Relaxed surfaces of Sr2Ba4C9 (C2/m)

Miller indices refer to the conventional cell with roughly a = 10.8 Å, b = 12.3 Å, c = 4.4 Å, beta = 96.1°. A slab's termination, or an adsorbate's site, needn't be the most stable one. Unless it was free, the lattice is the bulk crystal's, which may come from another functional.

A (13-1) slab with O added as an adsorbate (12 Ba, 27 C, 1 O and 6 Sr atoms), relaxed in r2SCAN with the first 23 atoms held:
46
Lattice="9.5568 0 0 4.24 10.3873 0 0 0 22.365" pbc="T T F"
Ba 3.755 8.15 6.658
Ba 8.718 4.697 6.767
C 6.472 6.757 6.849
C 11.018 10.303 6.799
C 6.842 1.244 6.914
C 6.61 8.086 6.946
Sr 4.052 1.285 6.989
C 2.014 3.264 7.01
C 2.118 4.594 7.09
Ba 9.452 8.007 7.139
Ba 9.771 1.053 7.215
C 6.894 2.556 7.155
C 11.801 5.914 7.237
C 6.748 9.395 7.162
Sr 4.842 4.605 7.355
Ba 6.721 0.162 9.634
Sr 1.764 3.578 9.74
C 9.07 5.565 9.731
Ba 6.421 7.109 9.669
C 4.306 2.21 9.799
C 3.99 9.089 9.757
C 0 0 9.932
C 4.507 3.519 9.961
C 9.276 6.868 9.918
C 9.799 1.302 10.109
C 4.744 4.821 10.136
Sr 12.04 6.795 10.094
C 9.453 8.183 10.064
Ba 7.367 3.277 10.18
Ba 7.032 10.234 10.242
Sr 9.099 5.523 12.525
C 2.078 4.391 12.635
C 6.521 8.172 12.603
Ba 3.846 9.289 12.641
C 6.96 0.874 12.669
Ba 4.405 2.502 12.72
C 11.745 5.714 12.754
C 11.761 7.049 12.812
O 7.511 7.172 12.841
Sr 9.622 8.907 12.784
C 7.182 2.166 12.891
C 7.365 3.491 13.006
C 6.785 9.449 13.029
Ba 5.242 5.793 13.073
C 2.697 0.332 13.206
Ba 10.052 2.191 13.23

A (13-1) slab with O added as an adsorbate (12 Ba, 27 C, 1 O and 6 Sr atoms), relaxed in r2SCAN with the first 23 atoms held:
46
Lattice="9.5568 0 0 4.24 10.3873 0 0 0 22.365" pbc="T T F"
Ba 3.755 8.15 6.658
Ba 8.718 4.697 6.767
C 6.472 6.757 6.849
C 11.018 10.303 6.799
C 6.842 1.244 6.914
C 6.61 8.086 6.946
Sr 4.052 1.285 6.989
C 2.014 3.264 7.01
C 2.118 4.594 7.09
Ba 9.452 8.007 7.139
Ba 9.771 1.053 7.215
C 6.894 2.556 7.155
C 11.801 5.914 7.237
C 6.748 9.395 7.162
Sr 4.842 4.605 7.355
Ba 6.721 0.162 9.634
Sr 1.764 3.578 9.74
C 9.07 5.565 9.731
Ba 6.421 7.109 9.669
C 4.306 2.21 9.799
C 3.99 9.089 9.757
C 0 0 9.932
C 4.507 3.519 9.961
C 9.283 6.87 9.904
C 9.484 8.18 10.044
C 9.807 1.294 10.112
C 4.705 4.825 10.117
Sr 12.017 6.813 10.107
Ba 7.072 10.231 10.237
Ba 7.371 3.332 10.296
Sr 8.935 5.657 12.533
C 2.121 4.529 12.626
Ba 4.022 9.403 12.617
C 6.988 0.833 12.742
Ba 4.456 2.446 12.701
C 6.862 7.94 12.68
C 11.684 5.854 12.773
Sr 9.666 8.999 12.836
C 7.469 2.009 12.947
O 6.833 4.267 12.862
C 11.743 7.182 12.851
C 6.973 9.239 12.958
C 2.907 0.167 13.082
C 7.91 3.317 13.073
Ba 4.968 5.872 13.067
Ba 10.394 2.296 13.357

A (13-1) slab with O added as an adsorbate (12 Ba, 27 C, 1 O and 6 Sr atoms), relaxed in r2SCAN with the first 23 atoms held:
46
Lattice="9.5568 0 0 4.24 10.3873 0 0 0 22.365" pbc="T T F"
Ba 3.755 8.15 6.658
Ba 8.718 4.697 6.767
C 6.472 6.757 6.849
C 11.018 10.303 6.799
C 6.842 1.244 6.914
C 6.61 8.086 6.946
Sr 4.052 1.285 6.989
C 2.014 3.264 7.01
C 2.118 4.594 7.09
Ba 9.452 8.007 7.139
Ba 9.771 1.053 7.215
C 6.894 2.556 7.155
C 11.801 5.914 7.237
C 6.748 9.395 7.162
Sr 4.842 4.605 7.355
Ba 6.721 0.162 9.634
Sr 1.764 3.578 9.74
C 9.07 5.565 9.731
Ba 6.421 7.109 9.669
C 4.306 2.21 9.799
C 3.99 9.089 9.757
C 0 0 9.932
C 4.507 3.519 9.961
C 9.28 6.87 9.886
C 9.833 1.298 10.053
C 4.726 4.821 10.127
Sr 12.037 6.804 10.105
C 9.456 8.178 10.053
Ba 7.391 3.299 10.157
Ba 7.037 10.218 10.225
Sr 9.012 5.817 12.441
C 7.372 1.411 12.49
C 2.058 4.454 12.565
C 6.75 7.92 12.63
Ba 13.324 9.416 12.631
O 6.467 0.355 12.651
Ba 4.405 2.277 12.672
C 11.671 5.772 12.743
C 11.684 7.103 12.843
Sr 9.441 8.88 12.831
C 6.756 9.22 12.936
C 7.213 2.679 12.971
C 2.581 0.154 13.095
C 7.341 3.964 13.107
Ba 5.029 5.762 13.099
Ba 10.145 2.23 13.188

A (13-1) slab (12 Ba, 27 C and 6 Sr atoms), relaxed in r2SCAN with the first 23 atoms held:
45
Lattice="9.5568 0 0 4.24 10.3873 0 0 0 22.365" pbc="T T F"
Ba 3.755 8.15 6.658
Ba 8.718 4.697 6.767
C 6.472 6.757 6.849
C 11.018 10.303 6.799
C 6.842 1.244 6.914
C 6.61 8.086 6.946
Sr 4.052 1.285 6.989
C 2.014 3.264 7.01
C 2.118 4.594 7.09
Ba 9.452 8.007 7.139
Ba 9.771 1.053 7.215
C 6.894 2.556 7.155
C 11.801 5.914 7.237
C 6.748 9.395 7.162
Sr 4.842 4.605 7.355
Ba 6.721 0.162 9.634
Sr 1.764 3.578 9.74
C 9.07 5.565 9.731
Ba 6.421 7.109 9.669
C 4.306 2.21 9.799
C 3.99 9.089 9.757
C 0 0 9.932
C 4.507 3.519 9.961
C 9.289 6.869 9.904
C 9.808 1.299 10.106
C 4.728 4.822 10.134
Sr 12.031 6.809 10.126
C 9.49 8.178 10.065
Ba 7.375 3.278 10.198
Ba 7.074 10.225 10.231
Sr 8.955 5.784 12.509
C 1.998 4.476 12.627
C 7.05 0.995 12.703
Ba 4.346 2.38 12.725
C 6.901 7.833 12.71
Ba 4.026 9.334 12.651
C 11.681 5.796 12.775
C 7.19 2.304 12.92
C 11.786 7.126 12.854
C 6.956 9.145 12.949
Sr 9.744 9.106 12.879
C 7.333 3.632 13.016
C 2.788 0.086 13.066
Ba 5.078 5.693 13.1
Ba 10.042 2.241 13.208

A (13-1) slab with S added as an adsorbate (12 Ba, 27 C, 1 S and 6 Sr atoms), relaxed in r2SCAN with the first 23 atoms held:
46
Lattice="9.5568 0 0 4.24 10.3873 0 0 0 22.365" pbc="T T F"
Ba 3.755 8.15 6.658
Ba 8.718 4.697 6.767
C 6.472 6.757 6.849
C 11.018 10.303 6.799
C 6.842 1.244 6.914
C 6.61 8.086 6.946
Sr 4.052 1.285 6.989
C 2.014 3.264 7.01
C 2.118 4.594 7.09
Ba 9.452 8.007 7.139
Ba 9.771 1.053 7.215
C 6.894 2.556 7.155
C 11.801 5.914 7.237
C 6.748 9.395 7.162
Sr 4.842 4.605 7.355
Ba 6.721 0.162 9.634
Sr 1.764 3.578 9.74
C 9.07 5.565 9.731
Ba 6.421 7.109 9.669
C 4.306 2.21 9.799
C 3.99 9.089 9.757
C 0 0 9.932
C 4.507 3.519 9.961
C 9.301 6.866 9.909
C 9.787 1.303 10.087
Ba 7.394 3.316 10.133
C 4.733 4.822 10.125
Sr 12.066 6.802 10.145
C 9.51 8.171 10.078
Ba 7.057 10.233 10.247
Sr 9.004 5.759 12.522
C 6.973 0.886 12.64
C 2.036 4.479 12.648
C 6.883 7.906 12.647
Ba 4.066 9.354 12.636
Ba 4.31 2.429 12.714
C 7.193 2.139 12.829
C 11.729 5.799 12.793
C 7.395 3.503 12.914
C 11.834 7.128 12.866
Sr 9.686 9.022 12.852
C 6.952 9.205 12.948
C 2.794 0.141 13.097
Ba 5.173 5.738 13.236
Ba 10.074 2.38 13.494
S 7.611 4.185 14.609

A (13-1) slab with S added as an adsorbate (12 Ba, 27 C, 1 S and 6 Sr atoms), relaxed in r2SCAN with the first 23 atoms held:
46
Lattice="9.5568 0 0 4.24 10.3873 0 0 0 22.365" pbc="T T F"
Ba 3.755 8.15 6.658
Ba 8.718 4.697 6.767
C 6.472 6.757 6.849
C 11.018 10.303 6.799
C 6.842 1.244 6.914
C 6.61 8.086 6.946
Sr 4.052 1.285 6.989
C 2.014 3.264 7.01
C 2.118 4.594 7.09
Ba 9.452 8.007 7.139
Ba 9.771 1.053 7.215
C 6.894 2.556 7.155
C 11.801 5.914 7.237
C 6.748 9.395 7.162
Sr 4.842 4.605 7.355
Ba 6.721 0.162 9.634
Sr 1.764 3.578 9.74
C 9.07 5.565 9.731
Ba 6.421 7.109 9.669
C 4.306 2.21 9.799
C 3.99 9.089 9.757
C 0 0 9.932
C 4.507 3.519 9.961
C 9.285 6.869 9.907
C 9.804 1.303 10.09
C 4.73 4.824 10.12
Sr 12.034 6.813 10.124
C 9.477 8.178 10.072
Ba 7.364 3.268 10.188
Ba 7.083 10.259 10.165
Sr 8.966 5.722 12.481
C 2.01 4.523 12.551
C 6.941 7.672 12.621
C 7.034 0.975 12.672
C 11.68 5.836 12.742
Ba 4.02 9.369 12.709
Ba 4.307 2.297 12.795
C 6.968 8.94 12.844
C 7.149 2.284 12.9
C 11.803 7.162 12.857
Sr 9.804 9.081 12.901
C 7.266 3.611 13.012
C 7.029 10.302 12.974
Ba 4.986 5.597 13.078
Ba 9.999 2.292 13.224
S 2.529 0.56 14.669

A (13-1) slab with S added as an adsorbate (12 Ba, 27 C, 1 S and 6 Sr atoms), relaxed in r2SCAN with the first 23 atoms held:
46
Lattice="9.5568 0 0 4.24 10.3873 0 0 0 22.365" pbc="T T F"
Ba 3.755 8.15 6.658
Ba 8.718 4.697 6.767
C 6.472 6.757 6.849
C 11.018 10.303 6.799
C 6.842 1.244 6.914
C 6.61 8.086 6.946
Sr 4.052 1.285 6.989
C 2.014 3.264 7.01
C 2.118 4.594 7.09
Ba 9.452 8.007 7.139
Ba 9.771 1.053 7.215
C 6.894 2.556 7.155
C 11.801 5.914 7.237
C 6.748 9.395 7.162
Sr 4.842 4.605 7.355
Ba 6.721 0.162 9.634
Sr 1.764 3.578 9.74
C 9.07 5.565 9.731
Ba 6.421 7.109 9.669
C 4.306 2.21 9.799
C 3.99 9.089 9.757
C 0 0 9.932
C 4.507 3.519 9.961
C 9.302 6.867 9.9
C 9.812 1.293 10.129
C 4.712 4.824 10.122
Sr 12.067 6.832 10.09
C 9.508 8.174 10.07
Ba 7.363 3.295 10.215
Ba 7.103 10.222 10.256
C 1.912 4.371 12.49
Sr 8.953 5.869 12.495
Ba 4.114 9.311 12.636
C 7.053 1.114 12.694
Ba 4.356 2.443 12.697
C 11.706 5.621 12.679
C 6.897 7.862 12.742
C 11.902 6.976 12.782
C 7.18 2.418 12.936
C 7.021 9.171 12.979
C 2.903 0.105 13.089
C 7.353 3.74 13.051
Sr 9.834 9.215 13.077
Ba 9.924 2.194 13.246
Ba 5.158 5.83 13.37
S 11.95 7.617 14.508

A (13-1) slab with S added as an adsorbate (12 Ba, 27 C, 1 S and 6 Sr atoms), relaxed in r2SCAN with the first 23 atoms held:
46
Lattice="9.5568 0 0 4.24 10.3873 0 0 0 22.365" pbc="T T F"
Ba 3.755 8.15 6.658
Ba 8.718 4.697 6.767
C 6.472 6.757 6.849
C 11.018 10.303 6.799
C 6.842 1.244 6.914
C 6.61 8.086 6.946
Sr 4.052 1.285 6.989
C 2.014 3.264 7.01
C 2.118 4.594 7.09
Ba 9.452 8.007 7.139
Ba 9.771 1.053 7.215
C 6.894 2.556 7.155
C 11.801 5.914 7.237
C 6.748 9.395 7.162
Sr 4.842 4.605 7.355
Ba 6.721 0.162 9.634
Sr 1.764 3.578 9.74
C 9.07 5.565 9.731
Ba 6.421 7.109 9.669
C 4.306 2.21 9.799
C 3.99 9.089 9.757
C 0 0 9.932
C 4.507 3.519 9.961
C 9.296 6.868 9.905
Sr 12.064 6.853 10.023
C 9.805 1.297 10.091
C 4.702 4.831 10.113
C 9.502 8.175 10.058
Ba 7.372 3.27 10.217
Ba 7.07 10.256 10.207
Sr 8.888 5.77 12.537
Ba 4.057 9.391 12.616
C 7.038 0.946 12.726
C 11.65 7.171 12.722
C 6.896 7.728 12.717
Ba 4.345 2.268 12.818
C 11.647 5.885 12.803
C 7.213 2.254 12.919
C 2.05 4.52 12.908
C 6.933 9.045 12.914
Sr 9.67 9.119 12.865
C 7.393 3.576 13.011
C 6.994 10.374 13.018
Ba 5.047 5.582 13.182
Ba 10.038 2.262 13.497
S 2.614 4.036 14.634

A (13-1) slab with S added as an adsorbate (12 Ba, 27 C, 1 S and 6 Sr atoms, net moment 2 μB), relaxed in r2SCAN with the first 23 atoms held:
46
Lattice="9.5568 0 0 4.24 10.3873 0 0 0 22.365" pbc="T T F"
Ba 3.755 8.15 6.658
Ba 8.718 4.697 6.767
C 6.472 6.757 6.849
C 11.018 10.303 6.799
C 6.842 1.244 6.914
C 6.61 8.086 6.946
Sr 4.052 1.285 6.989
C 2.014 3.264 7.01
C 2.118 4.594 7.09
Ba 9.452 8.007 7.139
Ba 9.771 1.053 7.215
C 6.894 2.556 7.155
C 11.801 5.914 7.237
C 6.748 9.395 7.162
Sr 4.842 4.605 7.355
Ba 6.721 0.162 9.634
Sr 1.764 3.578 9.74
C 9.07 5.565 9.731
Ba 6.421 7.109 9.669
C 4.306 2.21 9.799
C 3.99 9.089 9.757
C 0 0 9.932
C 4.507 3.519 9.961
C 9.285 6.87 9.894
C 9.796 1.304 10.013
C 4.775 4.816 10.07
C 9.452 8.183 10.055
Ba 7.434 3.307 10.203
Sr 12.086 6.791 10.196
Ba 7.076 10.318 10.236
C 11.494 4.776 12.344
Sr 8.887 5.739 12.481
C 6.992 0.872 12.603
C 11.574 6.045 12.697
Ba 4.029 9.581 12.651
Ba 4.676 2.584 12.791
C 7.493 2.069 12.87
C 7.023 7.883 12.871
Sr 9.725 9.094 12.886
C 2.782 0.142 13.046
C 7.862 3.331 13.01
C 11.736 7.353 12.954
C 6.988 9.197 13.016
Ba 1.201 2.67 13.967
Ba 4.378 5.948 14.057
S 3.587 3.54 15.436
